Relaxed structures from a DFT study of the aqueous cleavage of the Zr-O bond of Zr(OH)3-OZr(OH)3 (a cluster model of ZrO2) by HF; 3 further explicit waters

They can include metastable forms and fragments. Learned potentials proposed many of the starting structures.

The reactants' complex (1 F, 13 H, 10 O and 2 Zr atoms, singlet), relaxed in B3LYP-D4 in a continuum of water:
26
pbc="F F F"
O 2.455 -0.296 0.958
Zr 1.261 -1.551 -0.037
O 2.355 -2.014 -1.652
O -0.633 -2.312 -1.108
O 0.428 0.281 -1.018
Zr -0.046 2.055 0.009
O -0.408 1.656 1.933
O -2.106 1.286 -0.605
O -0.712 3.797 -0.668
F -2.542 -1.113 0.015
O -0.408 -1.066 1.538
O 1.904 2.489 0.244
O 1.529 -3.272 0.934
H 2.483 0.668 0.798
H 2.68 -1.424 -2.346
H -0.756 -3.274 -1.112
H -1.138 2.018 2.457
H -2.337 0.323 -0.369
H -1.476 3.947 -1.244
H -2.884 1.831 -0.41
H -0.365 -0.14 1.881
H -1.304 -1.115 1.107
H -1.484 -1.902 -0.743
H 2.548 2.814 -0.402
H -0.121 0.076 -1.791
H 1.075 -3.763 1.631

The products' complex (1 F, 13 H, 10 O and 2 Zr atoms, singlet), relaxed in B3LYP-D4 in a continuum of water:
26
pbc="F F F"
O 0.196 1.004 1.781
Zr -0.935 2.332 0.328
O -1.902 3.465 -0.946
O -2.183 0.715 0.208
O 0.791 2.105 -0.741
Zr 0.922 -2.237 -0.67
O 1.549 -0.931 0.845
O 0.677 -0.29 -1.818
O 2.81 -2.624 -1.191
F 0.12 -2.859 -2.422
O -1.161 -1.664 0.066
O 0.571 -3.923 0.368
O -1.153 3.534 1.922
H -0.235 0.718 2.6
H -2.42 3.957 -1.59
H -2.983 0.781 -0.334
H 2.489 -0.71 0.915
H 0.734 0.634 -1.421
H -1.556 -0.73 0.114
H 0.111 -0.242 -2.603
H 0.743 0.205 1.42
H -1.548 -2.171 0.795
H 3.68 -2.366 -0.86
H -0.255 -4.223 0.77
H 1.653 2.168 -0.301
H -0.713 3.352 2.766

An intermediate (1 F, 13 H, 10 O and 2 Zr atoms, singlet), relaxed in B3LYP-D4 in a continuum of water:
26
pbc="F F F"
O 1.069 1.424 1.687
Zr -0.861 1.335 0.99
O -2.176 2.832 1.303
O 0.014 2.706 -0.671
O -0.926 0.045 -0.477
Zr 0.4 -0.767 -1.751
O -0.843 -1.342 -3.222
O 1.009 1.064 -2.46
O 2.005 -0.42 -0.029
F 1.972 -1.837 -2.455
O -0.743 -2.456 1.975
O 0.078 -2.665 -0.515
O -1.523 0.064 2.441
H 1.25 1.178 2.606
H -2.741 3.239 0.631
H 0.584 3.453 -0.435
H -1.779 -1.117 -3.307
H 1.887 1.248 -2.823
H 2.903 -0.221 -0.335
H 1.777 0.277 0.651
H -1.067 -1.535 2.187
H -1.496 -3.041 2.15
H 0.482 2.181 -1.394
H -0.245 -2.586 0.437
H -1.798 0.29 3.341
H 0.767 -3.347 -0.523

An intermediate (1 F, 13 H, 10 O and 2 Zr atoms, singlet), relaxed in B3LYP-D4 in a continuum of water:
26
pbc="F F F"
O -2.128 0.163 1.111
Zr -1.129 -1.39 0.196
O -2.777 -2.357 -0.452
O 0.329 -2.97 -0.781
O 0.702 -0.204 0.611
Zr 1.463 1.802 0.37
O 2.119 1.882 2.247
O 3.19 1.353 -0.511
O -0.681 2.28 0.965
F 1.458 3.769 -0.036
O -0.756 -2.575 1.787
O 0.435 1.597 -1.662
O -0.829 -0.584 -1.731
H -3.086 0.268 1.026
H -3.305 -2.204 -1.247
H 0.832 -2.675 -1.557
H 1.727 1.889 3.129
H 3.482 1.215 -1.422
H -1.148 3 0.515
H -1.325 1.491 1.03
H -0.165 -3.318 1.963
H 1.225 -0.674 1.279
H 0.956 -3.45 -0.217
H -0.098 0.717 -1.773
H 1.019 1.675 -2.432
H -1.51 -0.699 -2.408
